Relaxed crystal structures

CsCuZn2Se3 (P42/mmc), relaxed in r2SCAN+rVV10:
{"group": "P4_2/mmc", "cell": {"a": 6.957, "c": 7.026}, "sites": [["Cs", "2c", 0, 0.5, 0], ["Cu", "2e", 0, 0, 0.25], ["Zn", "4k", 0.2392, 0.5, 0.5], ["Se", "2f", 0.5, 0.5, 0.25], ["Se", "4j", 0.2436, 0, 0]]}

CsCuZn2Se3 (Ama2), relaxed in r2SCAN+rVV10:
{"group": "Ama2", "cell": {"a": 6.957, "b": 9.874, "c": 9.887}, "sites": [["Cs", "4b", 0.25, 0.2434, 0.25], ["Zn", "4a", 0, 0, -0.0032], ["Cu", "4b", 0.25, 0.875, 0.3779], ["Zn", "4b", 0.25, 0.1198, 0.6238], ["Se", "4a", 0, 0, 0.4978], ["Se", "4b", 0.25, 0.8746, 0.1265], ["Se", "4b", 0.25, 0.6278, 0.3744]]}

CsCu2GaSe3 (Ama2), relaxed in r2SCAN+rVV10:
{"group": "Ama2", "cell": {"a": 6.953, "b": 9.779, "c": 9.799}, "sites": [["Cs", "4b", 0.25, 0.2583, 0.25], ["Cu", "4a", 0, 0, 0.007], ["Ga", "4b", 0.25, 0.8723, 0.3659], ["Cu", "4b", 0.25, 0.128, 0.6262], ["Se", "4a", 0, 0, 0.4995], ["Se", "4b", 0.25, 0.8757, 0.1219], ["Se", "4b", 0.25, 0.6245, 0.3781]]}

CsCuCd2Se3 (P42/mmc), relaxed in r2SCAN+rVV10:
{"group": "P4_2/mmc", "cell": {"a": 7.325, "c": 7.323}, "sites": [["Cs", "2c", 0, 0.5, 0], ["Cu", "2e", 0, 0, 0.25], ["Cd", "4k", 0.2338, 0.5, 0.5], ["Se", "2f", 0.5, 0.5, 0.25], ["Se", "4j", 0.2268, 0, 0]]}

CsCuWSe4 (I-4), relaxed in r2SCAN+rVV10:
{"group": "I-4", "cell": {"a": 8.525, "c": 5.536}, "sites": [["Cs", "2c", 0, 0.5, 0.25], ["W", "2a", 0, 0, 0], ["Cu", "2b", 0, 0, 0.5], ["Se", "8g", 0.1995, 0.1068, 0.239]]}

CsCuMg2Se3 (P42/mmc), relaxed in r2SCAN+rVV10:
{"group": "P4_2/mmc", "cell": {"a": 7.143, "c": 7.267}, "sites": [["Cs", "2c", 0, 0.5, 0], ["Cu", "2e", 0, 0, 0.25], ["Mg", "4k", 0.2367, 0.5, 0.5], ["Se", "2f", 0.5, 0.5, 0.25], ["Se", "4j", 0.2358, 0, 0]]}

CsCuMoSe4 (I-4), relaxed in r2SCAN+rVV10:
{"group": "I-4", "cell": {"a": 8.493, "c": 5.519}, "sites": [["Cs", "2c", 0, 0.5, 0.25], ["Mo", "2a", 0, 0, 0], ["Cu", "2b", 0, 0, 0.5], ["Se", "8g", 0.1998, 0.1071, 0.2401]]}

Cs2CuNbSe4 (Fddd), relaxed in r2SCAN+rVV10:
{"group": "Fddd", "origin": 2, "cell": {"a": 5.761, "b": 14.516, "c": 25.072}, "sites": [["Cs", "16g", 0.125, 0.125, 0.4474], ["Nb", "8a", 0.125, 0.125, 0.125], ["Cu", "8b", 0.125, 0.125, 0.625], ["Se", "32h", 0.8778, 0.2213, 0.1792]]}

CsCuWSe4 (P4/n), relaxed in r2SCAN+rVV10:
{"group": "P4/n", "origin": 1, "cell": {"a": 8.542, "c": 5.531}, "sites": [["Cs", "2c", 0, 0.5, 0.2567], ["W", "2a", 0, 0, 0], ["Cu", "2b", 0, 0, 0.5], ["Se", "8g", 0.1987, 0.1071, 0.2395]]}

CsCuWSe4 (Pma2), relaxed in r2SCAN+rVV10:
{"group": "Pma2", "cell": {"a": 14.702, "b": 5.767, "c": 5.565}, "sites": [["Cs", "2c", 0.25, 0.2742, 0.74], ["W", "2a", 0, 0, 0.0059], ["Cu", "2a", 0, 0, 0.5052], ["Se", "4d", 0.0845, 0.2544, 0.2433], ["Se", "4d", 0.0967, 0.7765, 0.7651]]}
